Relaxed crystal structures

Li3Sb2(PO4)3 (P21/c), relaxed in r2SCAN:
{"group": "P2_1/c", "cell": {"a": 8.772, "b": 8.959, "c": 15.386, "beta": 120.25}, "sites": [["Li", "4e", 0.0226, 0.2344, 0.3364], ["Li", "4e", 0.1733, 0.0461, 0.2953], ["Li", "4e", 0.4107, 0.2061, 0.1823], ["Sb", "4e", 0.1804, 0.5826, 0.4346], ["Sb", "4e", 0.3709, 0.5263, 0.1047], ["P", "4e", 0.0629, 0.1436, 0.6532], ["P", "4e", 0.2897, 0.6026, 0.6759], ["P", "4e", 0.4214, 0.2395, 0.4846], ["O", "4e", -0.0024, 0.51, 0.1609], ["O", "4e", 0.0837, 0.2562, 0.7326], ["O", "4e", 0.1418, 0.6083, 0.6988], ["O", "4e", 0.0755, 0.7177, 0.9514], ["O", "4e", 0.2208, 0.527, 0.5712], ["O", "4e", 0.2423, 0.1328, 0.655], ["O", "4e", 0.2476, 0.1791, 0.9452], ["O", "4e", 0.3805, 0.7511, 0.6869], ["O", "4e", 0.4298, 0.0151, 0.2485], ["O", "4e", 0.4823, 0.1819, 0.5932], ["O", "4e", 0.4008, 0.1077, 0.4153], ["O", "4e", 0.4337, 0.6548, 0.5087]]}

LiSbO3 (Pnna), relaxed in r2SCAN:
{"group": "Pnna", "cell": {"a": 5.197, "b": 4.893, "c": 8.52}, "sites": [["Sb", "4c", 0.25, 0, 0.0948], ["Li", "4c", 0.25, 0, 0.6919], ["O", "4d", 0.4086, 0.25, 0.25], ["O", "8e", 0.4247, 0.207, -0.0809]]}

Ca2AlSbO6 (P21/c), relaxed in r2SCAN:
{"group": "P2_1/n", "cell": {"a": 5.353, "b": 5.417, "c": 7.599, "beta": 89.86}, "sites": [["Ca", "4e", 0.9913, 0.0394, 0.2494], ["Al", "2c", 0, 0.5, 0], ["Sb", "2b", 0.5, 0, 0], ["O", "4e", 0.0763, 0.4815, 0.2457], ["O", "4e", 0.7138, 0.2925, 0.0398], ["O", "4e", 0.706, 0.2852, 0.4601]]}

Na3SbO3 (I-43m), relaxed in r2SCAN:
{"group": "I-43m", "cell": {"a": 9.465}, "sites": [["Sb", "8c", 0.1453, 0.1453, 0.1453], ["Na", "24g", 0.3785, 0.3785, 0.1028], ["O", "24g", 0.1305, 0.1305, 0.3514]]}

LiSbO3 (R-3), relaxed in r2SCAN:
{"group": "R-3", "cell": {"a": 5.211, "c": 14.439}, "sites": [["Li", "6c", 0, 0, 0.3697], ["Sb", "6c", 0, 0, 0.1585], ["O", "18f", 0.3197, 0.0249, 0.2429]]}

LiSbO3 (C2/m), relaxed in r2SCAN:
{"group": "C2/m", "cell": {"a": 5.304, "b": 9.029, "c": 5.292, "beta": 113.72}, "sites": [["Li", "4i", 0.158, 0, 0.3559], ["Sb", "4g", 0, 0.3308, 0], ["O", "4i", 0.2796, 0, 0.7665], ["O", "8j", 0.2307, 0.3216, 0.7825]]}

SrCaAlSbO6 (Pc), relaxed in r2SCAN:
{"group": "Pn", "cell": {"a": 5.446, "b": 5.453, "c": 7.686, "beta": 89.92}, "sites": [["Al", "2a", 0, 0.2514, 0], ["Sb", "2a", 0.5002, 0.747, 0.0002], ["Ca", "2a", 0.9928, 0.7804, 0.249], ["Sr", "2a", 0.0022, 0.7382, 0.7501], ["O", "2a", 0.047, 0.2376, 0.246], ["O", "2a", 0.9336, 0.2557, 0.7538], ["O", "2a", 0.7358, 0.021, 0.026], ["O", "2a", 0.2774, 0.4653, 0.9662], ["O", "2a", 0.7283, 0.0155, 0.4742], ["O", "2a", 0.2847, 0.4742, 0.5339]]}

KSbO3 (R-3), relaxed in PBE0:
{"group": "R-3", "cell": {"a": 5.39, "c": 18.402}, "sites": [["K", "6c", 0, 0, 0.3596], ["Sb", "6c", 0, 0, 0.1641], ["O", "18f", 0.3286, 0.0624, 0.228]]}

RbSbO3 (R-3), relaxed in PBE0:
{"group": "R-3", "cell": {"a": 5.425, "c": 19.625}, "sites": [["Rb", "6c", 0, 0, 0.3625], ["Sb", "6c", 0, 0, 0.1652], ["O", "18f", 0.3305, 0.0688, 0.2245]]}

KSbO3 (R-3), relaxed in r2SCAN:
{"group": "R-3", "cell": {"a": 5.397, "c": 18.307}, "sites": [["K", "6c", 0, 0, 0.3584], ["Sb", "6c", 0, 0, 0.164], ["O", "18f", 0.3284, 0.0618, 0.2288]]}
